Relaxed structures: P4/mmm FePd(101) on P42/n Ag4SiO4(110)

4 cells of FePd(101) on 1 of Ag4SiO4(110), with [10-1] along [001]; the film is strained by +1.7% and −3.1% in the plane and +0.8% along its normal. The learned potential PET-MAD placed the film on the substrate, for up to three pairs of terminations. DFT then relaxed up to 6 Å on each side of the interface, with the rest of the substrate held and the rest of the film rigid, and the same atoms of each slab alone.

The strained slab of P4/mmm FePd(101) alone (24 Fe and 24 Pd atoms), relaxed in r2SCAN+rVV10:
48
Lattice="4.6761 0 0 0 10.4597 0 0 0 25.6" pbc="T T F"
Pd 3.431 2.388 7.348
Pd 3.431 5.003 7.348
Pd 3.431 7.618 7.348
Pd 3.431 10.233 7.348
Fe 1.051 1.081 7.411
Fe 1.051 3.696 7.411
Fe 1.051 6.311 7.411
Fe 1.051 8.926 7.411
Fe 4.133 1.081 9.519
Pd 1.799 2.388 9.531
Fe 4.133 3.696 9.519
Pd 1.799 5.003 9.531
Fe 4.133 6.311 9.519
Pd 1.799 7.618 9.531
Fe 4.133 8.926 9.519
Pd 1.799 10.233 9.531
Fe 2.597 1.081 11.707
Pd 0.253 2.388 11.718
Fe 2.597 3.696 11.707
Pd 0.253 5.003 11.718
Fe 2.597 6.311 11.707
Pd 0.253 7.618 11.718
Fe 2.597 8.926 11.707
Pd 0.253 10.233 11.718
Fe 1.02 1.081 13.901
Pd 3.358 2.388 13.901
Fe 1.02 3.696 13.901
Pd 3.358 5.003 13.901
Fe 1.02 6.311 13.901
Pd 3.358 7.618 13.901
Fe 1.02 8.926 13.901
Pd 3.358 10.233 13.901
Fe 4.084 1.081 16.104
Pd 1.746 2.388 16.104
Fe 4.084 3.696 16.104
Pd 1.746 5.003 16.104
Fe 4.084 6.311 16.104
Pd 1.746 7.618 16.104
Fe 4.084 8.926 16.104
Pd 1.746 10.233 16.104
Fe 2.471 1.081 18.307
Pd 0.133 2.388 18.307
Fe 2.471 3.696 18.307
Pd 0.133 5.003 18.307
Fe 2.471 6.311 18.307
Pd 0.133 7.618 18.307
Fe 2.471 8.926 18.307
Pd 0.133 10.233 18.307
